Relaxed point defects in Nb9VO25 (I-4)

Each is one defect in a periodic cell, named by the atoms that it adds and removes. Nearby atoms may have rearranged, and its site needn't be the most stable one. Unless it was free, the lattice is the bulk crystal's, which may come from another functional.

One O vacancy (Nb27O74V3, net moment 2 μB), relaxed in HSE06:
104
Lattice="0 0 11.4048 -7.8749 7.8749 -5.7024 -7.8749 -7.8749 5.7024" pbc="T T T"
O -7.938 7.741 -3.808
Nb -6.047 2.704 -1.917
O -7.67 3.446 -1.917
Nb -9.511 4.445 -1.876
O -8.682 6.023 -1.896
O -5.111 4.459 -1.82
O -8.794 1.117 -0.117
O -11.394 0.208 0.036
O -1.78 0.796 0.013
Nb -3.352 1.769 0.002
O -5.504 2.459 0.005
O -9.589 3.937 0.027
O -7.965 7.781 -0.012
Nb -10.738 1.843 0.055
O -12.384 2.813 0.092
O -5.351 -2.329 1.897
O -11.825 -1.798 1.932
O -9.01 -0.874 1.93
O -3.922 1.769 1.924
O -10.331 2.276 1.915
Nb -5.894 2.735 1.895
O -7.597 3.422 1.908
Nb -9.282 4.356 1.921
O -5.09 4.451 1.902
O -8.62 5.994 1.909
O -6.753 0.889 1.968
V -7.869 -0.036 2.836
O -6.999 -1.173 3.705
Nb -15.665 0.002 3.676
O -6.096 -3.938 3.812
O -3.415 -2.763 3.846
O -10.208 -2.462 3.816
Nb -5.071 -1.834 3.838
Nb -12.294 -1.724 3.825
O -13.917 -0.818 3.832
O -4.386 -0.197 3.817
O -11.414 0.215 3.768
O -1.79 0.817 3.803
Nb -3.385 1.64 3.824
Nb -10.776 1.867 3.777
O -5.486 2.507 3.808
O -12.37 2.829 3.804
O -9.595 3.88 3.809
O -7.943 7.743 3.782
O -8.76 1.074 3.851
O -7.078 -6.046 5.683
O -10.591 -4.46 5.714
Nb -6.3 -4.394 5.696
O -8.034 -3.419 5.74
Nb -9.616 -2.481 5.728
O -5.415 -2.272 5.732
O -11.771 -1.727 5.736
O -3.921 1.746 5.727
O -10.305 2.144 5.692
Nb -5.994 2.589 5.702
O -7.765 3.139 5.74
Nb -9.541 4.423 5.719
O -5.198 4.485 5.744
O -8.619 5.947 5.705
O -9.013 -0.819 5.806
O -6.582 0.842 5.752
V -8.435 1.086 5.822
O -12.381 2.827 7.483
O -6.121 -3.851 7.614
O -3.302 -2.792 7.625
O -10.225 -2.494 7.645
Nb -4.867 -1.975 7.612
Nb -12.303 -1.633 7.626
O -13.946 -0.843 7.592
O -4.444 -0.23 7.618
O -1.828 0.761 7.632
O -8.903 1.238 7.618
Nb -3.423 1.614 7.644
O -5.505 2.518 7.647
O -9.689 3.934 7.623
O -11.46 0.187 7.734
Nb -10.626 1.797 7.741
O -7.052 -6.042 9.465
Nb -6.313 -4.364 9.506
O -8.107 -3.492 9.47
Nb -9.769 -2.761 9.504
O -5.427 -2.276 9.467
O -11.815 -1.805 9.53
O -8.952 -0.93 9.515
O -6.731 0.853 9.503
O -3.923 1.737 9.514
O -10.636 -4.475 9.558
O -10.491 2.367 9.567
V -7.881 -0.001 10.436
O -3.403 -2.816 11.334
O -6.173 -3.905 11.374
O -10.224 -2.499 11.429
Nb -5.096 -1.799 11.417
Nb -12.364 -1.725 11.437
O -6.97 -1.095 11.373
O -13.927 -0.776 11.42
O -4.349 -0.223 11.441
Nb -7.823 -7.809 13.179
O -7.067 -6.046 13.297
O -10.626 -4.503 13.336
Nb -6.176 -4.396 13.293
O -8.088 -3.464 13.31
Nb -9.733 -2.796 13.315
Nb -7.867 -7.86 16.977

Zr in place of one Nb atom (Nb26O75V3Zr, charge +1), loosely relaxed in r2SCAN:
105
Lattice="0 0 -11.4536 7.8941 -7.8941 -5.7268 -7.8941 -7.8941 -5.7268" pbc="T T T"
O 0.435 -15.003 -21.157
O -0.143 -11.345 -19.155
Nb -1.81 -10.634 -19.164
O -2.745 -12.368 -19.087
Nb 0.013 -15.729 -19.003
Nb 1.687 -12.32 -18.974
O 0.794 -13.926 -18.754
O -5.993 -8.68 -17.258
O 4.442 -10.654 -17.171
O -2.282 -10.404 -17.214
Nb -4.422 -9.598 -17.238
O 0.803 -9.08 -17.184
O 1.797 -11.735 -17.135
Nb 2.726 -9.697 -17.076
O 3.426 -8.034 -17.103
O 0.806 -13.969 -15.6
O -0.151 -11.365 -15.274
Nb -1.814 -10.645 -15.33
O -3.902 -9.684 -15.305
O 3.887 -6.123 -15.286
O -2.48 -5.535 -15.291
Nb 0.012 -15.754 -15.179
O -2.769 -12.355 -15.247
Nb 1.664 -12.373 -15.227
O 2.477 -10.239 -15.196
O -1.175 -8.713 -15.242
O 1.183 -7.101 -15.227
V 0.005 -7.916 -14.292
O -6.114 -8.702 -13.573
O 6.09 -7.11 -13.598
O 0.196 -15.336 -13.381
O -2.341 -10.373 -13.392
Nb -4.468 -9.571 -13.436
O 0.82 -9.117 -13.363
O -3.491 -7.729 -13.386
O -0.823 -6.716 -13.383
Nb 4.455 -6.219 -13.425
Nb -2.747 -6.08 -13.359
O 2.331 -5.437 -13.385
O -4.458 -5.11 -13.385
O -1.808 -3.979 -13.371
O 1.705 -12.014 -13.306
O 4.446 -10.704 -13.348
Nb 2.754 -9.743 -13.288
O 3.481 -8.095 -13.271
O -0.211 -11.487 -11.516
Nb -1.841 -10.664 -11.526
O -3.952 -9.64 -11.497
O -1.173 -8.743 -11.451
O 3.955 -6.13 -11.484
O -2.509 -5.607 -11.455
Nb 1.814 -5.163 -11.512
O 0.139 -4.491 -11.507
Nb -1.734 -3.527 -11.455
O 2.771 -3.463 -11.451
Zr -0.041 -0.12 -11.507
O -2.855 -12.315 -11.434
O 2.437 -10.358 -11.415
O 1.195 -7.113 -11.437
O -0.772 -1.94 -11.356
Nb 1.668 -12.313 -11.316
O 0.705 -13.986 -10.691
V -0.002 -7.912 -10.512
O 4.457 -10.647 -9.59
O -2.321 -10.374 -9.587
Nb -4.452 -9.584 -9.601
O 0.813 -9.106 -9.582
O -6.092 -8.714 -9.61
O 6.068 -7.116 -9.591
O -0.823 -6.724 -9.586
Nb 4.441 -6.218 -9.593
O 2.318 -5.424 -9.574
O -4.453 -5.125 -9.566
O 1.8 -11.777 -9.462
Nb 2.74 -9.716 -9.45
O 3.446 -8.053 -9.537
O -3.476 -7.747 -9.495
Nb -2.753 -6.087 -9.492
O -1.797 -4.027 -9.545
O -0.802 -1.756 -8.043
O -3.906 -9.697 -7.677
O 3.902 -6.131 -7.661
Nb 1.813 -5.158 -7.695
O 0.155 -4.414 -7.677
Nb -1.633 -3.382 -7.689
O 2.509 -10.171 -7.583
O -1.185 -8.703 -7.611
O 1.175 -7.092 -7.629
O -2.488 -5.554 -7.613
O 2.766 -3.444 -7.63
V -0.002 -7.889 -6.673
O 6.015 -7.097 -5.76
O -0.798 -6.684 -5.753
Nb 4.419 -6.215 -5.77
O 2.27 -5.419 -5.752
O -0.119 -0.229 -5.787
O -3.394 -7.753 -5.719
Nb -2.741 -6.078 -5.711
O -4.54 -5.231 -5.719
O -1.712 -3.841 -5.75
Nb 1.808 -5.159 -3.867
O 0.149 -4.427 -3.823
O 2.773 -3.457 -3.812
Nb -1.667 -3.419 -3.819
O -0.788 -1.787 -3.565

Zr in place of one Nb atom (Nb26O75V3Zr, charge +3), loosely relaxed in r2SCAN:
105
Lattice="0 0 -11.4536 7.8941 -7.8941 -5.7268 -7.8941 -7.8941 -5.7268" pbc="T T T"
Nb 0.013 -15.743 -19.256
O -0.129 -11.319 -19.099
Nb 1.669 -12.354 -19.009
O -2.748 -12.306 -19.022
O 0.775 -13.952 -18.808
O -6.11 -8.791 -17.784
O 1.787 -11.732 -17.156
O 4.431 -10.631 -17.165
O -2.358 -10.353 -17.181
Nb -4.296 -9.66 -17.215
O 0.785 -9.041 -17.17
Nb 2.697 -9.659 -17.128
O 3.445 -8.013 -17.123
Zr 7.688 -8.046 -17.113
O 0.8 -13.959 -15.519
O -7.475 -7.488 -15.361
Nb 1.681 -12.361 -15.288
O -2.788 -12.297 -15.254
O -0.151 -11.335 -15.285
Nb -1.792 -10.605 -15.264
O 2.493 -10.193 -15.256
O -3.962 -9.649 -15.26
O 3.894 -6.067 -15.254
O -2.541 -5.529 -15.262
O -1.204 -8.681 -15.23
O 1.169 -7.063 -15.209
V -0.009 -7.886 -14.282
O 6.091 -7.064 -13.561
O 1.737 -11.834 -13.372
O -2.293 -10.396 -13.35
Nb 2.778 -9.648 -13.408
O 0.823 -9.09 -13.375
O 3.48 -8.002 -13.372
Nb 4.468 -6.156 -13.365
O -4.463 -5.11 -13.356
O 0.43 -15.273 -13.267
O 4.42 -10.658 -13.312
Nb -4.456 -9.562 -13.347
O -6.094 -8.709 -13.283
O -3.467 -7.742 -13.348
O -0.829 -6.703 -13.349
Nb -2.762 -6.08 -13.327
O 2.338 -5.374 -13.333
O -1.82 -3.982 -13.337
O -0.237 -11.808 -11.464
Nb -1.795 -10.744 -11.493
O 7.685 -8.052 -11.512
Nb 1.774 -5.173 -11.468
O 0.104 -4.529 -11.463
O -2.924 -12.278 -11.415
Nb 1.752 -11.982 -11.42
O 2.462 -10.181 -11.43
O -3.868 -9.658 -11.445
O -1.082 -8.847 -11.44
O 1.217 -7.116 -11.409
O 4 -6.133 -11.429
O -2.529 -5.599 -11.416
Nb -1.791 -3.556 -11.394
O 2.617 -3.335 -11.386
O -0.772 -1.982 -11.257
V 0.018 -7.933 -10.489
Nb 7.882 -7.889 -9.724
O 4.428 -10.659 -9.583
O -2.261 -10.399 -9.578
Nb -4.456 -9.568 -9.575
O -6.103 -8.713 -9.579
O -0.844 -6.753 -9.586
O 1.735 -11.814 -9.487
O 0.843 -9.091 -9.532
O -3.479 -7.751 -9.463
Nb 4.487 -6.171 -9.518
O 2.324 -5.392 -9.549
O -4.458 -5.124 -9.549
O -1.836 -4.032 -9.487
Nb 2.792 -9.656 -9.406
O 3.498 -8.008 -9.444
Nb -2.754 -6.095 -9.445
O 6.132 -7.04 -9.293
O -0.823 -1.765 -7.915
Nb -1.783 -10.603 -7.714
O -3.861 -9.707 -7.673
Nb 1.8 -5.117 -7.673
O 2.504 -10.181 -7.585
O -1.212 -8.675 -7.584
O 1.12 -7.041 -7.582
O 3.868 -6.071 -7.626
O -2.551 -5.544 -7.559
O 0.13 -4.391 -7.641
Nb -1.667 -3.407 -7.608
O 2.777 -3.44 -7.581
O -6.141 -7.433 -6.942
V -0.052 -7.844 -6.634
O 6.026 -6.993 -5.814
O -3.602 -7.716 -5.679
O -0.926 -6.693 -5.708
Nb 4.353 -6.18 -5.728
Nb -2.853 -6.06 -5.659
O 2.255 -5.41 -5.715
O -4.705 -5.276 -5.692
O -1.787 -3.858 -5.696
Nb 1.802 -5.125 -3.826
O 0.133 -4.396 -3.823
O 2.776 -3.439 -3.797
Nb -1.66 -3.403 -3.749
O -0.829 -1.754 -3.483

Zr in place of one Nb atom (Nb26O75V3Zr, charge +2, atomic moments summing to 0.8 μB), loosely relaxed in r2SCAN:
105
Lattice="0 0 -11.4536 7.8941 -7.8941 -5.7268 -7.8941 -7.8941 -5.7268" pbc="T T T"
O 0.17 -15.387 -21.078
O -2.779 -12.336 -19.086
Nb 1.662 -12.319 -19.055
O -0.169 -11.32 -19.124
Nb -1.844 -10.635 -19.137
Nb -0.03 -15.744 -18.966
O 0.78 -13.926 -18.915
O 1.792 -11.73 -17.185
O 4.452 -10.742 -17.203
O -2.323 -10.358 -17.205
Nb 2.811 -9.704 -17.153
Nb -4.477 -9.573 -17.213
O 0.856 -9.112 -17.23
O -6.138 -8.782 -17.227
O 3.57 -8.058 -17.16
O 0.797 -13.942 -15.416
O -2.787 -12.319 -15.259
Nb 1.667 -12.321 -15.307
O -0.168 -11.331 -15.316
Nb -1.829 -10.611 -15.331
O 2.504 -10.17 -15.28
O -3.95 -9.649 -15.299
O -1.184 -8.684 -15.252
O 3.898 -6.117 -15.294
O -2.533 -5.578 -15.29
O 1.2 -7.121 -15.203
Nb -0.014 -15.718 -15.07
V -0.002 -7.911 -14.275
O -6.125 -8.689 -13.476
O 6.044 -7.112 -13.475
O 1.771 -11.821 -13.427
O -2.382 -10.346 -13.397
Nb 2.766 -9.703 -13.377
Nb -4.509 -9.556 -13.427
O 0.803 -9.123 -13.36
O -3.499 -7.744 -13.355
O -0.837 -6.707 -13.384
Nb 4.43 -6.206 -13.41
Nb -2.784 -6.089 -13.357
O 2.31 -5.417 -13.385
O -1.789 -3.997 -13.364
O 4.441 -10.689 -13.35
O 3.455 -8.04 -13.343
O -4.448 -5.105 -13.346
O 0.157 -15.404 -13.215
O -0.463 -11.634 -11.483
Nb -2.02 -10.597 -11.507
O 2.445 -10.206 -11.457
O -4.001 -9.635 -11.474
O -1.173 -8.765 -11.453
O 3.922 -6.117 -11.476
Nb 1.83 -5.151 -11.509
O 0.179 -4.372 -11.492
O -3.032 -12.247 -11.433
Zr 1.444 -12.012 -11.449
O 1.155 -7.069 -11.432
O -2.471 -5.606 -11.438
Nb -1.726 -3.623 -11.417
O 2.824 -3.467 -11.448
O -0.941 -1.851 -11.265
Nb -0.116 -0.199 -11.325
V -0.015 -7.912 -10.504
O 4.443 -10.681 -9.614
O -2.377 -10.338 -9.556
O 0.811 -9.116 -9.602
O -0.856 -6.751 -9.565
Nb 4.435 -6.185 -9.573
O 2.314 -5.411 -9.571
O -4.446 -5.105 -9.599
O 1.773 -11.806 -9.485
Nb 2.77 -9.696 -9.487
Nb -4.514 -9.589 -9.546
O -6.131 -8.713 -9.494
O 3.464 -8.035 -9.531
O -3.52 -7.75 -9.52
O 6.054 -7.087 -9.5
Nb -2.793 -6.105 -9.469
O -1.797 -4.043 -9.509
O -0.799 -1.817 -7.786
O 1.242 -7.143 -7.69
O 3.907 -6.104 -7.653
Nb 1.816 -5.151 -7.687
O 2.519 -10.166 -7.624
O -3.941 -9.655 -7.647
O -1.173 -8.69 -7.614
O -2.55 -5.604 -7.571
O 0.119 -4.498 -7.647
Nb -1.662 -3.435 -7.619
O 2.723 -3.443 -7.629
V 0.092 -7.955 -6.745
O 6.17 -6.877 -5.757
Nb 4.452 -6.194 -5.762
O 2.262 -5.474 -5.754
O -3.392 -7.746 -5.703
O -0.642 -6.721 -5.732
Nb -2.472 -6.194 -5.683
O -5.585 -6.124 -5.676
O -4.545 -5.28 -5.726
O -1.786 -3.966 -5.717
O -0.062 -0.072 -5.683
Nb 1.793 -5.182 -3.878
O 0.124 -4.457 -3.872
O 2.735 -3.465 -3.809
Nb -1.664 -3.417 -3.785
O -0.818 -1.787 -3.582

Zr in place of one Nb atom (Nb53O150V6Zr, charge -1), loosely relaxed in r2SCAN:
210
Lattice="7.8941 7.8941 9.5446 -7.8941 7.8941 9.5446 0 -15.7882 3.8179" pbc="T T T"
O -0.08 -0.153 1.912
O -0.21 -11.336 3.787
O 1.187 -7.099 3.845
O 0.149 -4.452 3.795
Nb -1.689 -3.458 3.835
O 1.835 -0.801 3.798
Nb -0.002 -0.001 3.802
O -1.836 0.811 3.808
O 0.799 1.826 3.763
O -0.811 -1.851 3.906
V -0.009 -7.903 4.774
O 0.798 -9.092 5.707
O -0.804 -6.709 5.709
O 2.309 -5.42 5.718
O -1.786 -4.002 5.735
O 0.001 0.006 5.724
O -3.985 1.781 5.722
O 1.778 3.985 5.738
O 1.804 -11.758 5.799
Nb -2.742 -6.086 5.768
Nb 1.685 -12.335 7.647
O -0.166 -11.358 7.643
Nb -1.825 -10.638 7.606
O 3.912 -6.11 7.636
O -2.473 -5.589 7.646
Nb 1.814 -5.157 7.6
O 0.152 -4.444 7.612
Nb -1.689 -3.457 7.644
O -3.453 -2.779 7.604
O -0.804 -1.842 7.645
Nb 3.447 -1.684 7.62
O 1.832 -0.803 7.622
O -4.44 -0.151 7.647
Nb -0.006 -0.002 7.628
O -1.839 0.804 7.622
Nb -3.454 1.689 7.623
O 0.802 1.833 7.649
O -5.584 2.474 7.626
O 3.451 2.773 7.616
Nb 1.684 3.449 7.647
O -2.78 3.451 7.646
O -0.157 4.434 7.609
Nb -1.814 5.159 7.602
O -3.919 6.098 7.636
O -2.792 -12.337 7.652
O 2.489 -10.186 7.67
O -1.198 -8.703 7.66
O 1.195 -7.097 7.659
O 2.773 -3.453 7.651
O 4.439 0.151 7.65
Nb 5.155 1.814 7.668
O 2.468 5.576 7.654
V -0.001 -7.9 8.588
O 4.437 -10.674 9.54
O -2.323 -10.376 9.537
Nb -4.449 -9.581 9.542
O 0.799 -9.088 9.528
O -0.798 -6.704 9.514
Nb 4.44 -6.207 9.536
O 2.311 -5.415 9.534
O -4.442 -5.129 9.503
O -1.789 -3.982 9.546
Nb 6.074 -2.739 9.504
O -5.403 -2.294 9.534
O 3.971 -1.778 9.535
O -0.011 -0.005 9.545
O -3.978 1.778 9.541
Nb -6.081 2.742 9.51
O 4.418 5.1 9.531
O -2.309 5.389 9.538
Nb -4.446 6.208 9.536
O 0.795 6.694 9.527
O -6.067 7.061 9.533
Nb 2.74 -9.706 9.598
O 3.457 -8.043 9.583
O -3.45 -7.749 9.579
Nb -2.74 -6.084 9.585
O 5.105 -4.436 9.568
O -6.699 0.794 9.57
O 5.406 2.289 9.555
O 1.771 3.97 9.552
O -5.108 4.424 9.567
Nb 6.208 4.45 9.558
O 7.071 6.028 9.558
Nb 2.734 6.071 9.587
O 3.433 7.741 9.574
Nb 1.811 -5.164 11.417
O 0.153 -4.44 11.416
O -6.093 -3.865 11.397
O -3.449 -2.777 11.434
O 5.563 -2.474 11.438
Nb 3.441 -1.687 11.436
O -7.091 -1.194 11.429
O 1.829 -0.803 11.432
O -1.842 0.801 11.445
O 7.092 1.187 11.433
Nb -3.459 1.683 11.442
O -5.585 2.471 11.447
O 3.449 2.77 11.439
O -0.157 4.431 11.435
Nb -1.817 5.148 11.419
O -1.206 -8.7 11.48
O 1.199 -7.096 11.473
O 3.907 -6.11 11.451
O -2.449 -5.597 11.455
Nb -1.688 -3.463 11.467
O 2.773 -3.454 11.472
Nb -5.152 -1.816 11.481
O -0.804 -1.846 11.473
O -4.439 -0.151 11.465
Nb -0.01 -0.007 11.456
O 4.436 0.149 11.479
O 0.799 1.829 11.468
Nb 5.154 1.811 11.492
O -2.782 3.447 11.485
Nb 1.683 3.443 11.467
O 6.109 3.906 11.466
O 2.468 5.571 11.468
O -3.918 6.094 11.453
O -1.202 7.084 11.484
O 1.192 8.69 11.49
V -0.001 -7.896 12.409
V -0.005 7.884 12.415
O -0.775 -6.707 13.339
O -4.388 -5.168 13.331
Nb 6.032 -2.737 13.327
Nb -6.084 2.732 13.326
O 4.434 5.106 13.349
Nb -4.448 6.204 13.349
O 0.795 6.69 13.345
Nb -7.875 -7.84 13.366
O -3.424 -7.788 13.393
O 6.032 -7.106 13.35
Nb 4.432 -6.221 13.352
O -7.14 -6.124 13.386
Nb -2.771 -6.087 13.399
O 2.297 -5.414 13.356
Zr -6.228 -4.385 13.376
O 5.079 -4.439 13.387
O -1.773 -3.99 13.367
O -5.398 -2.272 13.374
O 3.951 -1.771 13.361
O 6.685 -0.801 13.391
O -0.002 -0.004 13.366
O -3.987 1.771 13.362
O 5.411 2.298 13.378
O 1.777 3.97 13.367
O -5.125 4.437 13.387
O -2.319 5.407 13.356
Nb 2.736 6.071 13.396
O 3.452 7.734 13.389
O -3.452 8.036 13.379
O -0.798 9.072 13.356
Nb 4.436 9.574 13.351
Nb -2.741 9.701 13.395
O 2.309 10.368 13.357
O -4.446 10.654 13.381
Nb 1.81 -5.162 15.238
O -0.16 4.432 15.243
Nb -1.82 5.149 15.234
Nb 1.811 10.628 15.238
O 0.148 11.338 15.247
O 3.904 -6.118 15.271
O -2.46 -5.596 15.29
O 0.151 -4.442 15.257
Nb -1.692 -3.463 15.283
O 2.771 -3.456 15.297
O -3.453 -2.775 15.255
O 5.563 -2.477 15.27
Nb -5.158 -1.816 15.326
O -0.806 -1.845 15.286
Nb 3.441 -1.688 15.268
O 1.827 -0.805 15.271
O -4.442 -0.15 15.318
Nb -0.01 -0.007 15.284
O 4.434 0.147 15.306
O -1.842 0.803 15.257
Nb -3.459 1.681 15.261
O 0.799 1.831 15.285
O 3.449 2.77 15.256
O -2.786 3.449 15.293
Nb 1.682 3.445 15.286
O 2.471 5.574 15.274
O -3.918 6.109 15.265
O -1.202 7.085 15.297
O 1.191 8.688 15.297
O -2.471 10.197 15.279
Nb -1.689 12.333 15.28
O 2.766 12.335 15.289
V -0.006 7.888 16.225
O -1.794 -3.995 17.182
O 3.969 -1.781 17.185
O -0.004 0.01 17.187
O 1.78 3.982 17.178
O -2.321 5.412 17.17
Nb 2.739 6.082 17.204
O 0.797 6.694 17.154
O -0.801 9.08 17.161
O -1.783 11.802 17.18
O -0.806 -1.85 19.028
O -0.162 4.432 19.035
O 1.836 -0.793 19.089
Nb -0.002 0.003 19.111
O -1.832 0.818 19.077
Nb 1.688 3.455 19.103
O -1.197 7.088 19.111
O 0.146 11.327 19.067
O 0.802 1.828 19.171
V -0.001 7.891 20.042
O -0.08 -0.146 21

N in place of one O atom (NNb27O74V3, charge +1), loosely relaxed in r2SCAN:
105
Lattice="0 0 -11.4536 7.8941 -7.8941 -5.7268 -7.8941 -7.8941 -5.7268" pbc="T T T"
Nb 0 -15.761 -19.078
O 0.94 -14.018 -19.053
Nb 1.671 -12.331 -19.068
O -0.356 -11.596 -19.089
Nb -1.864 -10.584 -19.089
O -3.462 -12.05 -18.549
O 1.735 -11.791 -17.18
O 4.438 -10.731 -17.218
O -2.252 -10.247 -17.158
Nb -4.409 -9.596 -17.217
O 0.829 -9.07 -17.195
Nb 2.786 -9.726 -17.132
O -6.176 -9.038 -17.107
O 3.502 -8.058 -17.096
O 0.814 -13.963 -15.294
O -2.757 -12.346 -15.314
Nb 1.674 -12.345 -15.269
O -0.147 -11.345 -15.255
Nb -1.812 -10.644 -15.284
O 2.482 -10.221 -15.262
O -4 -9.763 -15.276
O 7.717 -7.827 -15.256
O 1.162 -7.089 -15.303
O -2.478 -5.597 -15.279
O -1.183 -8.705 -15.196
O 3.999 -6.005 -15.248
V 0.017 -7.878 -14.308
O 0.031 -15.744 -13.352
O 1.793 -11.818 -13.352
O 4.43 -10.752 -13.409
O -2.333 -10.365 -13.37
Nb -4.45 -9.558 -13.364
O 0.885 -9.034 -13.361
O 3.608 -8.119 -13.38
O -3.498 -7.722 -13.379
O -0.811 -6.693 -13.39
O 6.132 -6.709 -13.372
O 2.261 -5.564 -13.406
O -4.429 -5.057 -13.365
O -1.739 -3.999 -13.367
Nb 2.753 -9.783 -13.319
O -6.115 -8.724 -13.34
Nb 4.357 -6.324 -13.341
Nb -2.75 -6.064 -13.349
N 3.412 -3.692 -12.015
O -2.806 -12.32 -11.493
O -0.161 -11.399 -11.499
Nb -1.82 -10.649 -11.487
O -3.897 -9.667 -11.458
O 7.651 -7.825 -11.453
O -2.412 -5.584 -11.463
Nb 1.904 -5.108 -11.504
O 0.349 -4.158 -11.46
Nb -1.652 -3.471 -11.459
O -0.938 -1.774 -11.465
O 0.943 -14.047 -11.398
Nb 1.669 -12.357 -11.424
O 2.513 -10.218 -11.441
O -1.189 -8.722 -11.411
O 1.166 -6.98 -11.442
O 3.896 -6.254 -11.417
Nb 0.018 -0.051 -11.442
V 0.009 -7.863 -10.523
O -6.063 -8.674 -9.654
Nb -4.44 -9.566 -9.566
O 0.843 -9.048 -9.618
O -3.437 -7.73 -9.607
O 2.341 -5.275 -9.558
O -4.44 -5.102 -9.607
O -1.741 -3.986 -9.557
O 1.734 -11.802 -9.527
O 4.452 -10.688 -9.535
O -2.359 -10.52 -9.534
Nb 2.756 -9.719 -9.492
O 3.454 -8.055 -9.467
O -0.8 -6.72 -9.545
Nb 4.463 -6.229 -9.52
Nb -2.745 -6.065 -9.533
O 6.06 -7.095 -9.429
O -3.864 -9.499 -7.687
O -1.094 -8.808 -7.7
Nb 1.838 -5.122 -7.655
O 2.428 -10.198 -7.617
O 1.213 -7.073 -7.603
O 3.89 -6.106 -7.632
O -2.504 -5.599 -7.638
O 0.159 -4.423 -7.642
Nb -1.663 -3.455 -7.634
O -0.896 -1.779 -7.624
O 2.777 -3.433 -7.541
V 0.036 -7.917 -6.703
O 6.099 -7.03 -5.799
O -0.864 -6.784 -5.8
O -3.559 -7.738 -5.715
Nb 4.469 -6.211 -5.738
Nb -2.778 -6.082 -5.711
O 2.324 -5.418 -5.722
O -4.423 -5.062 -5.726
O -1.781 -3.99 -5.735
Nb 1.819 -5.151 -3.852
O 0.151 -4.452 -3.862
Nb -1.669 -3.464 -3.821
O -0.779 -1.851 -3.798
Nb 0.014 -0.02 -3.822
O 2.739 -3.419 -3.734

N in place of one O atom (NNb27O74V3, charge +3), loosely relaxed in r2SCAN:
105
Lattice="0 0 -11.4536 7.8941 -7.8941 -5.7268 -7.8941 -7.8941 -5.7268" pbc="T T T"
Nb 0.023 -15.726 -22.781
O 0.844 -13.98 -19.063
O -2.829 -12.323 -19.054
Nb 1.568 -12.294 -19.066
O -0.204 -11.408 -19.116
Nb -1.867 -10.622 -19.124
O 1.755 -11.817 -17.173
O 4.453 -10.788 -17.235
O -2.318 -10.337 -17.198
Nb 2.805 -9.781 -17.155
Nb -4.416 -9.471 -17.201
O 0.85 -9.131 -17.161
O -6.048 -8.651 -17.183
O 3.505 -8.104 -17.141
O -2.758 -12.4 -15.295
O -0.18 -11.313 -15.288
Nb -1.925 -10.683 -15.299
O 2.519 -10.248 -15.254
O -3.912 -9.702 -15.292
O 1.2 -7.107 -15.283
O 3.929 -6.131 -15.262
O -2.433 -5.611 -15.271
O 0.721 -13.919 -15.217
Nb 1.521 -12.255 -15.246
O -1.187 -8.728 -15.239
V 0.044 -7.955 -14.367
O -3.49 -7.731 -13.453
O 1.792 -11.836 -13.355
O -2.353 -10.418 -13.371
Nb -4.46 -9.593 -13.37
O 0.836 -9.113 -13.422
O -6.063 -8.697 -13.371
Nb -2.884 -6.027 -13.429
O 4.446 -10.75 -13.34
Nb 2.813 -9.741 -13.324
O 3.515 -8.082 -13.336
O 6.108 -7.043 -13.336
O -0.762 -6.764 -13.298
Nb 4.47 -6.224 -13.349
O 2.307 -5.511 -13.336
O -4.457 -5.061 -13.296
O -1.764 -4.039 -13.35
Nb -7.876 -7.902 -13.235
Nb -1.867 -10.748 -11.475
O -3.973 -9.686 -11.456
O -1.502 -8.679 -11.523
Nb 1.924 -5.053 -11.467
O 0.161 -4.528 -11.509
Nb -1.591 -3.446 -11.453
O 2.772 -3.398 -11.46
O 0.787 -13.921 -11.394
O -2.785 -12.391 -11.435
Nb 1.708 -12.314 -11.434
O -0.143 -11.289 -11.443
O 2.428 -10.173 -11.407
V -0.767 -7.21 -11.439
O 3.898 -6.14 -11.444
O -2.273 -5.915 -11.438
O -0.78 -1.852 -11.408
O 1.129 -7.131 -11.241
N 0.433 -7.614 -10.058
O -0.421 -6.591 -9.673
O -2.33 -10.392 -9.565
Nb -4.439 -9.538 -9.562
O -4.532 -5.195 -9.644
O -1.8 -4.057 -9.573
O 1.8 -11.765 -9.519
O 4.579 -10.646 -9.522
Nb 2.961 -9.841 -9.513
O -6.002 -8.58 -9.541
O 3.369 -8.063 -9.526
O -3.342 -7.768 -9.471
O 6.037 -7.187 -9.542
Nb 4.429 -6.311 -9.547
Nb -2.912 -6.002 -9.48
O 2.329 -5.413 -9.543
O -0.062 -0.11 -9.496
Nb -7.867 -7.87 -9.418
O 2.411 -10.174 -7.653
O -1.048 -8.762 -7.689
Nb 1.832 -5.177 -7.665
O -0.814 -1.859 -7.652
O -3.896 -9.651 -7.635
O 3.934 -6.142 -7.638
O -2.464 -5.603 -7.636
O 0.154 -4.486 -7.646
Nb -1.63 -3.473 -7.638
O 2.768 -3.461 -7.637
O 1.258 -7.122 -7.54
V 0.059 -7.952 -6.655
O -0.824 -6.758 -5.765
O -3.462 -7.704 -5.713
O 6.079 -7.099 -5.743
Nb 4.432 -6.298 -5.743
Nb -2.688 -6.061 -5.718
O 2.362 -5.409 -5.726
O -4.433 -5.083 -5.703
O -1.749 -3.986 -5.714
O -0.063 -0.156 -5.67
Nb 1.936 -5.177 -3.836
O 0.203 -4.553 -3.821
Nb -1.453 -3.525 -3.795
O -0.657 -1.912 -3.763
O 2.747 -3.424 -3.733
O -0.051 -0.136 -1.854
